Relaxed surfaces of Tl2S3 (Cmc21)

Miller indices refer to the conventional cell with roughly a = 7.3 Å, b = 10.3 Å, c = 7.5 Å. A slab's termination, or an adsorbate's site, needn't be the most stable one. Unless it was free, the lattice is the bulk crystal's, which may come from another functional.

A (010) slab (18 S and 12 Tl atoms), relaxed in r2SCAN+rVV10:
30
Lattice="6.9425 0 0 0 7.2697 0 0 0 28.3816" pbc="T T F"
Tl 0 3.508 7.303
Tl 3.471 5.944 7.454
S 1.837 1.42 8.33
S 5.106 1.42 8.33
S 3.471 2.665 8.677
S 0 6.347 9.39
S 1.637 5.084 9.686
S 5.305 5.084 9.686
Tl 0 2.223 10.679
Tl 3.471 0.08 10.851
Tl 3.471 3.623 12.313
Tl 0 5.829 12.588
S 1.636 1.349 13.474
S 5.307 1.349 13.474
S 0 2.569 13.896
S 3.471 6.204 14.486
S 1.835 4.983 14.908
S 5.107 4.983 14.908
Tl 3.471 2.194 15.793
Tl 0 7.258 16.068
Tl 0 3.714 17.531
Tl 3.471 5.858 17.702
S 1.834 1.449 18.696
S 5.108 1.449 18.696
S 3.471 2.712 18.991
S 0 6.3 19.704
S 1.634 5.055 20.052
S 5.308 5.055 20.052
Tl 0 2.309 20.928
Tl 3.471 7.143 21.078

A (130) slab (24 S and 16 Tl atoms), relaxed in r2SCAN+rVV10:
40
Lattice="7.2697 0 0 0 11.6204 0 0 0 28.47" pbc="T T F"
Tl 3.713 6.7 7.496
S 4.409 9.46 8.277
S 5.951 8.298 8.992
Tl 6.03 4.34 9.086
S 1.3 6.21 9.192
S 2.592 4.873 10.148
Tl 3.685 1.091 10.333
S 1.455 3.149 10.365
S 5.038 7.031 10.403
Tl 2.254 8.897 10.36
S 5.129 3.78 11.844
Tl 5.984 9.78 11.893
S 1.476 0.016 12.128
Tl 0.123 5.932 12.136
S 6.336 2.121 12.223
S 2.712 10.307 13.146
S 5.044 0.817 13.209
Tl 2.233 2.757 13.301
Tl 3.659 6.509 13.421
S 1.443 8.721 13.631
S 5.078 9.121 14.839
Tl 0.024 11.333 15.049
Tl 5.868 3.465 15.169
S 1.41 5.404 15.261
S 6.347 7.535 15.324
S 2.701 4.101 16.247
Tl 3.758 0.29 16.334
S 5.111 6.205 16.342
S 1.494 2.442 16.626
Tl 2.35 8.061 16.577
S 5.09 3.073 18.105
Tl 0.05 5.131 18.137
Tl 5.889 8.945 18.11
S 1.403 10.811 18.067
S 6.227 1.348 18.322
S 4.935 0.011 19.278
Tl 2.395 1.881 19.384
S 2.316 9.544 19.478
S 0.774 8.382 20.193
Tl 0.079 11.142 20.974

A (110) slab (18 S and 12 Tl atoms), relaxed in r2SCAN+rVV10:
30
Lattice="6.216 0 0 0 7.2697 0 0 0 30.8465" pbc="T T F"
S 5.289 4.657 7.023
Tl 1.808 3.816 7.541
S 6.05 5.981 8.389
Tl 4.798 2.204 9.047
S 1.409 1.376 9.576
Tl 3.157 5.9 10.113
S 6.077 4.992 10.264
S 2.236 2.657 10.987
S 3.73 1.489 11.893
Tl 0.437 0.022 12.207
Tl 5.616 3.689 13.05
S 2.56 5.113 12.987
S 3.798 6.339 14.123
Tl 2.705 2.256 14.776
S 5.679 1.448 15.175
S 4.414 5.083 15.672
Tl 1.171 5.891 16.071
S 0.079 2.704 16.724
Tl 4.477 0.054 17.797
S 1.317 1.478 17.859
Tl 3.439 3.657 18.64
S 0.147 5.124 18.953
S 1.641 6.291 19.859
S 4.016 1.357 20.582
Tl 0.719 2.265 20.734
S 2.468 5.011 21.271
Tl 5.295 5.838 21.799
S 4.043 2.346 22.458
Tl 2.069 0.181 23.305
S 4.804 1.022 23.824

A (010) slab (24 S and 16 Tl atoms), relaxed in r2SCAN+rVV10 with the first 16 atoms held:
40
Lattice="6.9425 0 0 0 7.2697 0 0 0 33.5381" pbc="T T F"
S 1.636 1.396 13.494
S 5.306 1.396 13.494
S 0 2.63 13.875
S 3.471 6.264 14.506
S 1.835 5.031 14.888
S 5.108 5.031 14.888
Tl 3.471 2.259 15.814
Tl 0 -0.001 16.025
Tl 0 3.634 17.513
Tl 3.471 5.894 17.724
S 1.835 1.396 18.651
S 5.108 1.396 18.651
S 3.471 2.63 19.032
S 0 6.264 19.663
S 1.636 5.031 20.044
S 5.306 5.031 20.044
Tl 0 3.513 7.29
Tl 3.471 5.941 7.442
S 1.838 1.418 8.322
S 5.105 1.418 8.322
S 3.471 2.664 8.67
S 0 6.345 9.369
S 1.636 5.084 9.671
S 5.306 5.084 9.671
Tl 0 2.216 10.666
Tl 3.471 0.079 10.853
Tl 3.471 3.645 12.322
Tl 0 5.859 12.565
Tl 0 2.224 20.974
Tl 3.471 0.011 21.216
Tl 3.471 3.714 22.685
Tl 0 5.85 22.872
S 1.636 1.449 23.867
S 5.306 1.449 23.867
S 0 2.71 24.17
S 3.471 6.299 24.868
S 1.838 5.053 25.216
S 5.105 5.053 25.216
Tl 3.471 2.306 26.096
Tl 0 7.147 26.248
